Relaxed structures: TiN(001) on S-ended Ti2SC(0001) (211 MAX structure)

The metal film is strained to fit the substrate, and the learned potential PET-MAD placed it. DFT then relaxed the substrate's upper half and the film's two nearest planes, with the rest of the film rigid.

The substrate's slab alone (24 C, 24 S and 48 Ti atoms), relaxed in r2SCAN+rVV10:
96
Lattice="4.7932 8.302 0 -11.184 2.7673 0 0 0 29.3548" pbc="T T F"
Ti -1.598 0.923 5.5
Ti -9.587 3.69 5.5
Ti -6.391 3.69 5.5
Ti -3.196 3.69 5.5
Ti -0.001 3.69 5.5
Ti -7.989 6.457 5.5
Ti -4.794 6.457 5.5
Ti -1.598 6.458 5.5
Ti 1.597 6.457 5.5
Ti -6.391 9.225 5.5
Ti -3.196 9.225 5.5
Ti 0 9.225 5.5
C 0 0 6.503
C -7.989 2.768 6.503
C -4.793 2.768 6.503
C -1.598 2.768 6.503
C 1.598 2.768 6.503
C -6.391 5.535 6.503
C -3.195 5.535 6.503
C 0 5.535 6.503
C 3.195 5.535 6.503
C -4.793 8.302 6.503
C -1.598 8.302 6.503
C 1.598 8.302 6.503
Ti -6.391 1.845 7.686
Ti -3.195 1.845 7.686
Ti 0 1.845 7.686
Ti -7.989 4.612 7.686
Ti -4.793 4.612 7.686
Ti -1.598 4.612 7.686
Ti 1.598 4.612 7.686
Ti -6.391 7.38 7.686
Ti -3.195 7.38 7.686
Ti 0 7.38 7.686
Ti 3.196 7.38 7.686
Ti -4.793 10.147 7.686
S -1.598 0.922 9.363
S -9.586 3.69 9.363
S -6.391 3.69 9.363
S -3.195 3.69 9.363
S 0 3.69 9.363
S -7.989 6.457 9.363
S -4.793 6.457 9.363
S -1.598 6.457 9.363
S 1.598 6.457 9.363
S -6.391 9.224 9.363
S -3.195 9.224 9.363
S 0 9.224 9.363
Ti -6.391 1.845 11.053
Ti -3.195 1.845 11.053
Ti 0 1.845 11.053
Ti -7.989 4.612 11.053
Ti -4.793 4.612 11.053
Ti -1.598 4.612 11.053
Ti 1.598 4.612 11.053
Ti -6.391 7.38 11.053
Ti -3.195 7.38 11.053
Ti 0 7.38 11.053
Ti 3.196 7.38 11.053
Ti -4.793 10.147 11.053
C 0 0 12.146
C -7.989 2.767 12.146
C -4.793 2.767 12.146
C -1.598 2.767 12.146
C 1.597 2.767 12.146
C -6.391 5.535 12.146
C -3.196 5.535 12.146
C 0 5.535 12.146
C 3.195 5.535 12.146
C -4.793 8.302 12.146
C -1.598 8.302 12.146
C 1.597 8.302 12.146
Ti -1.599 0.922 13.4
Ti -9.587 3.69 13.4
Ti -6.392 3.69 13.4
Ti -3.196 3.69 13.4
Ti -0.001 3.69 13.4
Ti -7.99 6.457 13.4
Ti -4.794 6.457 13.4
Ti -1.599 6.457 13.4
Ti 1.597 6.457 13.4
Ti -6.392 9.224 13.4
Ti -3.196 9.224 13.4
Ti -0.001 9.224 13.4
S -6.391 1.845 14.904
S -3.196 1.845 14.904
S 0 1.845 14.904
S -7.989 4.612 14.904
S -4.793 4.612 14.904
S -1.598 4.612 14.904
S 1.597 4.612 14.904
S -6.391 7.38 14.904
S -3.196 7.38 14.904
S 0 7.38 14.904
S 3.195 7.38 14.904
S -4.793 10.147 14.904

The strained film alone (44 N and 44 Ti atoms), relaxed in r2SCAN+rVV10:
88
Lattice="4.7932 8.302 0 -11.184 2.7673 0 0 0 29.3548" pbc="T T F"
N 1.007 2.321 17.208
N -3.496 2.573 17.208
N -7.998 2.824 17.208
N -1.172 4.585 17.208
N -5.674 4.837 17.208
N 1.152 6.598 17.208
N -3.35 6.85 17.208
N -7.853 7.101 17.208
N 3.476 8.611 17.208
N -1.026 8.862 17.208
N -5.529 9.114 17.208
Ti -1.244 2.445 17.358
Ti -5.747 2.697 17.358
Ti -10.25 2.948 17.358
Ti 1.08 4.458 17.358
Ti -3.423 4.709 17.358
Ti -7.926 4.961 17.358
Ti 3.404 6.47 17.358
Ti -1.099 6.722 17.358
Ti -5.602 6.973 17.358
Ti 1.225 8.734 17.358
Ti -3.278 8.986 17.358
Ti 1.005 2.32 19.331
N -1.245 2.446 19.309
Ti -3.498 2.572 19.331
N -5.748 2.697 19.309
Ti -8.001 2.823 19.331
N -10.25 2.949 19.309
N 1.079 4.458 19.309
Ti -1.174 4.584 19.331
N -3.424 4.71 19.309
Ti -5.677 4.836 19.331
N -7.926 4.961 19.309
N 3.403 6.471 19.309
Ti 1.15 6.597 19.331
N -1.1 6.722 19.309
Ti -3.353 6.849 19.331
N -5.602 6.974 19.309
Ti -7.855 7.1 19.331
Ti 3.474 8.61 19.331
N 1.224 8.735 19.309
Ti -1.029 8.861 19.331
N -3.278 8.986 19.309
Ti -5.531 9.113 19.331
N 1.008 2.321 21.402
Ti -1.243 2.447 21.402
N -3.495 2.572 21.402
Ti -5.746 2.698 21.402
N -7.997 2.824 21.402
Ti -10.249 2.95 21.402
Ti 1.08 4.459 21.402
N -1.171 4.585 21.402
Ti -3.422 4.711 21.402
N -5.674 4.837 21.402
Ti -7.925 4.962 21.402
Ti 3.404 6.472 21.402
N 1.153 6.598 21.402
Ti -1.098 6.723 21.402
N -3.35 6.849 21.402
Ti -5.601 6.975 21.402
N -7.852 7.101 21.402
N 3.477 8.61 21.402
Ti 1.226 8.736 21.402
N -1.026 8.862 21.402
Ti -3.277 8.988 21.402
N -5.528 9.113 21.402
Ti 1.008 2.321 23.514
N -1.243 2.447 23.514
Ti -3.495 2.572 23.514
N -5.746 2.698 23.514
Ti -7.997 2.824 23.514
N -10.249 2.95 23.514
N 1.08 4.459 23.514
Ti -1.171 4.585 23.514
N -3.422 4.711 23.514
Ti -5.674 4.837 23.514
N -7.925 4.962 23.514
N 3.404 6.472 23.514
Ti 1.153 6.598 23.514
N -1.098 6.723 23.514
Ti -3.35 6.849 23.514
N -5.601 6.975 23.514
Ti -7.852 7.101 23.514
Ti 3.477 8.61 23.514
N 1.226 8.736 23.514
Ti -1.026 8.862 23.514
N -3.277 8.988 23.514
Ti -5.528 9.113 23.514
